Relaxed surfaces of La3GaO (Pm-3m)

Miller indices refer to the conventional cell with roughly a = 5.1 Å. A slab's termination, or an adsorbate's site, needn't be the most stable one. Unless it was free, the lattice is the bulk crystal's, which may come from another functional.

A (100) slab (2 Ga, 6 La and 2 O atoms), relaxed in RPBE with the first 5 atoms held:
10
Lattice="5.0668 0 0 0 5.0668 0 0 0 23.2402" pbc="T T F"
La 2.533 0 10.353
La 0 2.533 10.353
O 2.533 2.533 10.353
Ga 0 0 12.887
La 2.533 2.533 12.887
La 2.533 2.533 7.866
Ga 0 0 8.309
La 2.533 0 15.387
La 0 2.533 15.387
O 2.533 2.533 15.475

A (100) slab (2 Ga, 6 La and 2 O atoms), relaxed in RPBE with the first 5 atoms held:
10
Lattice="5.0668 0 0 0 5.0668 0 0 0 23.2402" pbc="T T F"
La 2.533 2.533 6.616
Ga 0 0 7.059
La 2.533 0 9.103
La 0 2.533 9.103
O 2.533 2.533 9.103
La 2.533 2.533 11.646
Ga 0 0 11.925
La 2.533 0 14.213
La 0 2.533 14.213
O 2.533 2.533 14.27

A (100) slab (2 Ga, 6 La and 2 O atoms), relaxed in RPBE with the first 5 atoms held:
10
Lattice="5.0668 0 0 0 5.0668 0 0 0 23.2402" pbc="T T F"
O 2.533 2.533 6.515
La 2.533 0 6.604
La 0 2.533 6.604
Ga 0 0 9.103
La 2.533 2.533 9.103
La 2.533 0 11.635
La 0 2.533 11.635
O 2.533 2.533 11.72
Ga 0 0 13.694
La 2.533 2.533 14.16

A (100) slab with N added as an adsorbate (2 Ga, 6 La, 1 N and 2 O atoms), relaxed in RPBE with the first 5 atoms held:
11
Lattice="5.0668 0 0 0 5.0668 0 0 0 23.2402" pbc="T T F"
La 2.533 2.533 6.616
Ga 0 0 7.059
La 2.533 0 9.103
La 0 2.533 9.103
O 2.533 2.533 9.103
La 2.492 2.575 11.677
Ga 0.043 5.024 11.651
O 2.474 2.593 14.253
La 2.394 0.061 14.514
La 5.006 2.672 14.514
N 0.218 4.849 15.124

A (100) slab (3 Ga, 9 La and 3 O atoms), relaxed in r2SCAN with the first 5 atoms held:
15
Lattice="5.0086 0 0 0 5.0086 0 0 0 28.1615" pbc="T T F"
La 2.504 0 12.829
La 0 2.504 12.829
O 2.504 2.504 12.829
Ga 0 0 15.333
La 2.504 2.504 15.333
La 2.504 0 7.836
La 0 2.504 7.836
O 2.504 2.504 7.766
Ga 0 0 10.174
La 2.504 2.504 10.34
La 2.504 0 17.853
La 0 2.504 17.853
O 2.504 2.504 17.928
Ga 0 0 19.883
La 2.504 2.504 20.378

A (111) slab (10 Ga, 30 La and 10 O atoms), relaxed in r2SCAN:
50
Lattice="7.0832 0 0 0 12.2685 0 0 0 30.0986" pbc="T T F"
O 0.224 0.051 8.289
La 0.911 6.604 8.779
La 1.918 1.411 8.921
La 0.42 10.215 9.021
La 5.461 0.998 9.284
La 4.599 7.678 9.334
La 3.967 4.536 9.492
Ga 3.647 10.558 9.487
Ga 7.057 3.849 9.652
O 7.053 8.098 10.481
O 3.548 2.145 10.611
La 2.023 8.833 11.891
Ga 0.042 0.069 12.111
La 1.815 3.153 12.14
La 6.882 6.17 12.148
La 5.604 9.443 12.124
La 3.367 12.267 12.058
La 5.303 2.978 12.272
Ga 3.635 6.064 12.293
O 3.552 10.151 13.441
O 0.031 4.128 13.638
La 1.711 11.07 14.931
La 0.135 2.029 15.024
Ga 3.516 2.029 15.023
Ga 0.022 8.164 15.024
La 3.73 8.163 15.022
La 5.253 11.328 14.96
La 5.252 4.996 15.086
La 1.711 5.258 15.115
O 0.031 12.198 16.409
O 3.552 6.176 16.606
La 5.302 1.08 17.773
Ga 3.635 10.264 17.753
La 1.815 0.904 17.907
Ga 0.042 3.989 17.936
La 5.603 6.883 17.923
La 6.882 10.157 17.899
La 3.365 4.059 17.989
La 2.024 7.495 18.156
O 3.547 1.914 19.436
O 7.052 8.227 19.565
Ga 7.057 0.21 20.395
Ga 3.647 5.768 20.56
La 3.968 11.792 20.553
La 4.599 8.647 20.716
La 5.462 3.061 20.762
La 0.423 6.113 21.029
La 1.919 2.647 21.126
La 0.911 9.723 21.266
O 0.225 4.008 21.759

A (110) slab (4 Ga, 12 La and 4 O atoms), relaxed in r2SCAN with the first 8 atoms held:
20
Lattice="5.0086 0 0 0 7.0832 0 0 0 29.8064" pbc="T T F"
Ga 0 0 13.132
La 0 3.542 13.132
O 2.504 3.542 13.132
La 2.504 1.771 14.903
La 2.504 5.312 14.903
La 0 0 16.674
O 2.504 0 16.674
Ga 0 3.542 16.674
La 2.504 2.263 8.196
O 2.504 0.257 9.455
La 0 6.939 9.456
Ga 0 3.354 9.829
La 2.504 5.239 11.233
La 2.504 1.589 11.574
La 2.504 5.131 18.233
La 2.504 1.697 18.573
Ga 0 6.896 19.978
La 0 3.397 20.351
O 2.504 3.799 20.352
La 2.504 5.805 21.61

A (310) slab (14 Ga, 42 La and 14 O atoms), relaxed in r2SCAN:
70
Lattice="10.0172 0 0 0 15.8386 0 0 0 26.727" pbc="T T F"
O 2.145 7.664 8.214
Ga 0.02 15.615 8.44
La 2.696 5.516 8.479
La 9.982 8.147 8.529
La 2.33 13.255 8.682
La 7.739 13.261 8.669
La 7.107 5.587 8.752
O 2.507 3.253 9.41
O 7.562 3.284 9.381
La 9.998 3.265 9.366
La 5.045 3.113 9.531
Ga 9.984 11.194 9.741
Ga 5.034 11.432 9.847
La 7.303 9.24 9.879
La 3.025 8.894 10
La 2.417 0.855 10.115
La 7.631 0.858 10.101
O 2.528 14.248 10.898
O 7.515 14.259 10.903
Ga 9.959 6.155 11.045
La 5.022 14.361 10.999
Ga 4.937 6.207 11.057
La 0.017 14.27 11.156
La 2.516 4.052 11.815
La 7.505 3.928 11.875
La 2.564 11.91 11.884
La 7.483 11.953 11.964
Ga 5.009 1.667 12.442
La 0.035 9.376 12.387
O 2.54 9.449 12.428
O 7.56 9.468 12.422
Ga 10.004 1.591 12.465
La 5.057 9.462 12.689
La 7.537 7.106 13.261
La 2.518 14.999 13.366
La 7.526 15.094 13.36
La 2.529 7.149 13.466
La 0.048 4.792 14.038
O 2.551 4.786 14.305
O 7.549 4.806 14.299
La 5.043 4.879 14.34
Ga 0 12.588 14.285
Ga 4.996 12.664 14.262
La 2.475 2.301 14.763
La 7.573 2.344 14.843
La 7.525 10.202 14.912
La 2.496 10.327 14.852
La 5.025 15.823 15.571
Ga 9.945 8.048 15.67
Ga 4.95 8.099 15.682
La 0.013 15.732 15.728
O 7.536 0.007 15.829
O 2.506 15.834 15.824
La 2.623 13.396 16.626
La 7.425 13.4 16.612
La 8.033 5.36 16.727
La 2.295 5.015 16.848
Ga 0.025 2.823 16.88
Ga 4.975 3.06 16.986
La 0.036 11.142 17.196
O 2.554 10.97 17.346
O 7.515 11.002 17.317
La 4.989 10.99 17.361
La 7.339 1 18.045
La 2.098 8.668 17.975
La 2.73 0.993 18.058
La 4.974 6.107 18.198
La 7.705 8.739 18.248
Ga 5.029 14.478 18.287
O 7.154 6.59 18.513
